Relaxed surfaces of Pd6B (C2)

Miller indices refer to the conventional cell with roughly a = 9.9 Å, b = 5.7 Å, c = 13.9 Å, beta = 90.1°. A slab's termination, or an adsorbate's site, needn't be the most stable one. Unless it was free, the lattice is the bulk crystal's, which may come from another functional.

A (001) slab (4 B and 24 Pd atoms, net moment 1.4 μB), relaxed in r2SCAN with the first 14 atoms held:
28
Lattice="5.6844 0 0 -2.8422 4.9204 0 0 0 26.1036" pbc="T T F"
Pd 4.212 1.686 5.851
Pd -0.088 4.087 5.866
Pd 2.805 4.093 5.885
Pd 1.375 1.638 5.982
B 4.171 0.038 7.011
Pd -1.376 3.229 8.218
Pd 0.021 0.805 8.271
Pd 2.827 0.822 8.331
Pd 1.411 3.231 8.267
B 2.926 3.989 9.47
Pd 0.051 2.503 10.622
Pd 1.516 0 10.681
Pd 4.307 0 10.681
Pd 2.893 2.418 10.739
B 0.085 0.931 11.889
Pd -0.006 4.107 13.035
Pd 1.483 1.7 13.118
Pd 4.272 1.712 13.1
Pd 2.889 4.121 13.098
B 1.358 4.906 14.333
Pd -1.449 3.288 15.449
Pd -0.017 0.838 15.472
Pd 2.761 0.839 15.462
Pd 1.377 3.238 15.468
Pd 1.38 0.001 17.701
Pd 4.223 0.003 17.706
Pd -0.045 2.465 17.703
Pd 2.813 2.469 17.693

A (001) slab with H added as an adsorbate (12 B, 1 H and 72 Pd atoms), relaxed in r2SCAN with the first 42 atoms held:
85
Lattice="0 9.8407 0 -8.5266 4.9204 0 0 0 26.1036" pbc="T T F"
Pd -1.473 1.686 5.851
Pd -5.773 4.087 5.866
Pd -2.879 4.093 5.885
Pd -0.088 4.087 5.866
Pd -4.315 6.606 5.851
Pd -5.722 9.013 5.885
Pd -2.931 9.008 5.866
Pd -0.037 9.013 5.885
Pd -7.157 11.526 5.851
Pd -7.152 6.559 5.982
Pd -1.467 6.559 5.982
Pd -4.31 11.479 5.982
B -4.356 4.958 7.011
B -7.198 9.879 7.011
B -1.513 9.879 7.011
Pd -1.376 3.229 8.218
Pd -4.218 8.149 8.218
Pd -7.06 13.069 8.218
Pd -4.273 3.231 8.267
Pd -8.505 5.726 8.271
Pd -5.699 5.743 8.331
Pd -2.821 5.726 8.271
Pd -0.015 5.743 8.331
Pd -7.116 8.152 8.267
Pd -1.431 8.152 8.267
Pd -5.663 10.646 8.271
Pd -2.857 10.663 8.331
B -2.759 3.989 9.47
B -5.601 8.91 9.47
B -8.443 13.83 9.47
Pd -8.475 7.423 10.622
Pd -2.791 7.423 10.622
Pd -5.633 12.343 10.622
Pd -2.791 2.418 10.739
Pd -7.011 4.92 10.681
Pd -4.22 4.92 10.681
Pd -1.326 4.92 10.681
Pd -5.633 7.338 10.739
Pd -7.062 9.841 10.681
Pd -4.169 9.841 10.681
Pd -1.378 9.841 10.681
Pd -8.475 12.258 10.739
B -8.437 5.853 11.89
B -2.757 5.852 11.887
B -5.597 10.77 11.887
Pd -5.691 4.107 13.03
Pd -0.004 4.103 13.03
Pd -2.839 9.031 13.023
Pd -1.409 1.714 13.096
Pd -2.8 4.124 13.09
Pd -7.042 6.62 13.127
Pd -4.255 6.635 13.096
Pd -1.357 6.62 13.112
Pd -5.634 9.039 13.095
Pd -7.096 11.545 13.091
Pd -4.198 11.542 13.112
Pd -8.475 13.962 13.094
B -4.333 4.912 14.332
B -7.166 9.817 14.331
B -1.477 9.83 14.33
Pd -1.45 3.291 15.427
Pd -4.287 8.211 15.427
Pd -7.131 13.126 15.427
Pd -0.02 0.835 15.484
Pd -4.304 3.239 15.457
Pd -5.759 5.758 15.48
Pd -2.858 5.758 15.462
Pd -0.078 5.761 15.451
Pd -7.147 8.163 15.485
Pd -1.462 8.158 15.457
Pd -5.7 10.68 15.461
Pd -2.922 10.68 15.452
Pd -2.87 2.464 17.676
Pd -0.064 2.475 17.723
Pd -7.147 4.9 17.721
Pd -4.274 4.905 17.708
Pd -1.455 4.922 17.685
Pd -5.693 7.4 17.716
Pd -2.888 7.381 17.687
Pd -0.032 7.394 17.677
Pd -4.311 9.843 17.685
Pd -1.491 9.826 17.707
Pd -7.147 9.877 17.707
Pd -5.725 12.311 17.688
H -7.136 6.565 18.394

A (001) slab with H added as an adsorbate (12 B, 1 H and 72 Pd atoms), relaxed in r2SCAN with the first 42 atoms held:
85
Lattice="0 9.8407 0 -8.5266 4.9204 0 0 0 26.1036" pbc="T T F"
Pd -1.473 1.686 5.851
Pd -5.773 4.087 5.866
Pd -2.879 4.093 5.885
Pd -0.088 4.087 5.866
Pd -4.315 6.606 5.851
Pd -5.722 9.013 5.885
Pd -2.931 9.008 5.866
Pd -0.037 9.013 5.885
Pd -7.157 11.526 5.851
Pd -7.152 6.559 5.982
Pd -1.467 6.559 5.982
Pd -4.31 11.479 5.982
B -4.356 4.958 7.011
B -7.198 9.879 7.011
B -1.513 9.879 7.011
Pd -1.376 3.229 8.218
Pd -4.218 8.149 8.218
Pd -7.06 13.069 8.218
Pd -4.273 3.231 8.267
Pd -8.505 5.726 8.271
Pd -5.699 5.743 8.331
Pd -2.821 5.726 8.271
Pd -0.015 5.743 8.331
Pd -7.116 8.152 8.267
Pd -1.431 8.152 8.267
Pd -5.663 10.646 8.271
Pd -2.857 10.663 8.331
B -2.759 3.989 9.47
B -5.601 8.91 9.47
B -8.443 13.83 9.47
Pd -8.475 7.423 10.622
Pd -2.791 7.423 10.622
Pd -5.633 12.343 10.622
Pd -2.791 2.418 10.739
Pd -7.011 4.92 10.681
Pd -4.22 4.92 10.681
Pd -1.326 4.92 10.681
Pd -5.633 7.338 10.739
Pd -7.062 9.841 10.681
Pd -4.169 9.841 10.681
Pd -1.378 9.841 10.681
Pd -8.475 12.258 10.739
B -8.436 5.853 11.889
B -2.758 5.851 11.888
B -5.597 10.771 11.887
Pd -5.687 4.11 13.035
Pd -0.002 4.105 13.026
Pd -2.843 9.03 13.026
Pd -1.41 1.715 13.091
Pd -2.796 4.124 13.097
Pd -7.038 6.618 13.125
Pd -4.253 6.633 13.099
Pd -1.355 6.62 13.11
Pd -5.634 9.04 13.092
Pd -4.2 11.545 13.112
Pd -7.094 11.553 13.093
Pd -8.476 13.962 13.092
B -4.33 4.913 14.34
B -7.166 9.822 14.326
B -1.479 9.832 14.326
Pd -1.443 3.29 15.424
Pd -4.285 8.215 15.429
Pd -7.133 13.128 15.429
Pd -0.012 0.836 15.469
Pd -4.3 3.24 15.464
Pd -5.756 5.761 15.487
Pd -2.854 5.76 15.468
Pd -0.076 5.761 15.452
Pd -7.14 8.162 15.469
Pd -1.457 8.161 15.452
Pd -5.697 10.678 15.458
Pd -2.918 10.683 15.453
Pd -2.871 2.469 17.682
Pd -0.063 2.479 17.686
Pd -7.177 4.908 17.736
Pd -1.458 4.926 17.69
Pd -5.714 7.428 17.73
Pd -2.866 7.4 17.68
Pd -0.027 7.393 17.681
Pd -7.149 9.85 17.701
Pd -4.303 9.845 17.69
Pd -1.465 9.847 17.699
Pd -5.728 12.289 17.68
Pd -4.271 4.907 17.753
H -5.735 5.754 18.364

A (001) slab with O added as an adsorbate (12 B, 1 O and 72 Pd atoms), relaxed in r2SCAN with the first 42 atoms held:
85
Lattice="0 9.8407 0 -8.5266 4.9204 0 0 0 26.1036" pbc="T T F"
Pd -1.473 1.686 5.851
Pd -5.773 4.087 5.866
Pd -2.879 4.093 5.885
Pd -0.088 4.087 5.866
Pd -4.315 6.606 5.851
Pd -5.722 9.013 5.885
Pd -2.931 9.008 5.866
Pd -0.037 9.013 5.885
Pd -7.157 11.526 5.851
Pd -7.152 6.559 5.982
Pd -1.467 6.559 5.982
Pd -4.31 11.479 5.982
B -4.356 4.958 7.011
B -7.198 9.879 7.011
B -1.513 9.879 7.011
Pd -1.376 3.229 8.218
Pd -4.218 8.149 8.218
Pd -7.06 13.069 8.218
Pd -4.273 3.231 8.267
Pd -8.505 5.726 8.271
Pd -5.699 5.743 8.331
Pd -2.821 5.726 8.271
Pd -0.015 5.743 8.331
Pd -7.116 8.152 8.267
Pd -1.431 8.152 8.267
Pd -5.663 10.646 8.271
Pd -2.857 10.663 8.331
B -2.759 3.989 9.47
B -5.601 8.91 9.47
B -8.443 13.83 9.47
Pd -8.475 7.423 10.622
Pd -2.791 7.423 10.622
Pd -5.633 12.343 10.622
Pd -2.791 2.418 10.739
Pd -7.011 4.92 10.681
Pd -4.22 4.92 10.681
Pd -1.326 4.92 10.681
Pd -5.633 7.338 10.739
Pd -7.062 9.841 10.681
Pd -4.169 9.841 10.681
Pd -1.378 9.841 10.681
Pd -8.475 12.258 10.739
B -8.436 5.852 11.889
B -2.754 5.852 11.887
B -5.594 10.771 11.887
Pd -5.682 4.103 13.032
Pd -8.521 9.021 13.032
Pd -2.835 9.023 13.028
Pd -1.402 1.71 13.103
Pd -2.785 4.119 13.092
Pd -7.035 6.614 13.123
Pd -4.246 6.63 13.102
Pd -1.35 6.614 13.114
Pd -5.625 9.038 13.095
Pd -7.088 11.548 13.098
Pd -4.191 11.535 13.114
Pd -8.467 13.958 13.097
B -4.313 4.898 14.327
B -7.156 9.82 14.327
B -1.473 9.819 14.327
Pd -0.011 0.824 15.474
Pd -4.295 3.229 15.461
Pd -1.439 3.282 15.467
Pd -5.747 5.746 15.462
Pd -0.07 5.749 15.457
Pd -2.849 5.754 15.468
Pd -7.136 8.158 15.467
Pd -4.278 8.201 15.465
Pd -1.446 8.151 15.463
Pd -5.685 10.665 15.468
Pd -2.907 10.673 15.46
Pd -7.119 13.118 15.467
Pd -2.864 2.451 17.695
Pd -0.082 2.487 17.738
Pd -7.129 4.848 17.736
Pd -4.244 4.885 17.706
Pd -1.444 4.919 17.703
Pd -5.642 7.41 17.717
Pd -2.86 7.37 17.704
Pd -0.023 7.376 17.694
Pd -4.29 9.841 17.704
Pd -1.489 9.808 17.711
Pd -7.133 9.885 17.706
Pd -5.705 12.292 17.703
O -7.117 6.561 18.731

A (001) slab with O added as an adsorbate (12 B, 1 O and 72 Pd atoms), relaxed in r2SCAN with the first 42 atoms held:
85
Lattice="0 9.8407 0 -8.5266 4.9204 0 0 0 26.1036" pbc="T T F"
Pd -1.473 1.686 5.851
Pd -5.773 4.087 5.866
Pd -2.879 4.093 5.885
Pd -0.088 4.087 5.866
Pd -4.315 6.606 5.851
Pd -5.722 9.013 5.885
Pd -2.931 9.008 5.866
Pd -0.037 9.013 5.885
Pd -7.157 11.526 5.851
Pd -7.152 6.559 5.982
Pd -1.467 6.559 5.982
Pd -4.31 11.479 5.982
B -4.356 4.958 7.011
B -7.198 9.879 7.011
B -1.513 9.879 7.011
Pd -1.376 3.229 8.218
Pd -4.218 8.149 8.218
Pd -7.06 13.069 8.218
Pd -4.273 3.231 8.267
Pd -8.505 5.726 8.271
Pd -5.699 5.743 8.331
Pd -2.821 5.726 8.271
Pd -0.015 5.743 8.331
Pd -7.116 8.152 8.267
Pd -1.431 8.152 8.267
Pd -5.663 10.646 8.271
Pd -2.857 10.663 8.331
B -2.759 3.989 9.47
B -5.601 8.91 9.47
B -8.443 13.83 9.47
Pd -8.475 7.423 10.622
Pd -2.791 7.423 10.622
Pd -5.633 12.343 10.622
Pd -2.791 2.418 10.739
Pd -7.011 4.92 10.681
Pd -4.22 4.92 10.681
Pd -1.326 4.92 10.681
Pd -5.633 7.338 10.739
Pd -7.062 9.841 10.681
Pd -4.169 9.841 10.681
Pd -1.378 9.841 10.681
Pd -8.475 12.258 10.739
B -2.758 5.85 11.89
B -8.44 5.853 11.89
B -5.593 10.775 11.891
Pd -5.685 4.106 13.037
Pd -0.002 4.107 13.028
Pd -2.85 9.03 13.03
Pd -1.414 1.717 13.097
Pd -2.795 4.125 13.103
Pd -7.038 6.616 13.116
Pd -4.253 6.624 13.105
Pd -1.359 6.624 13.11
Pd -5.635 9.043 13.092
Pd -4.203 11.549 13.127
Pd -7.094 11.556 13.098
Pd -8.48 13.965 13.094
B -4.327 4.892 14.347
B -7.164 9.828 14.327
B -1.491 9.832 14.327
Pd -1.445 3.294 15.44
Pd -0.079 5.766 15.444
Pd -4.293 8.21 15.421
Pd -7.137 13.135 15.439
Pd -0.022 0.845 15.458
Pd -4.303 3.244 15.502
Pd -5.763 5.753 15.475
Pd -2.863 5.755 15.484
Pd -7.144 8.16 15.463
Pd -1.469 8.162 15.461
Pd -5.705 10.683 15.48
Pd -2.921 10.684 15.474
Pd -0.036 2.472 17.7
Pd -7.185 4.946 17.698
Pd -1.428 4.948 17.695
Pd -5.719 7.409 17.689
Pd -2.887 7.41 17.697
Pd -0.044 7.395 17.688
Pd -7.161 9.84 17.706
Pd -4.309 9.816 17.693
Pd -1.457 9.842 17.707
Pd -2.791 2.432 17.758
Pd -4.307 5.057 17.812
Pd -5.824 12.265 17.772
O -4.306 3.287 18.68
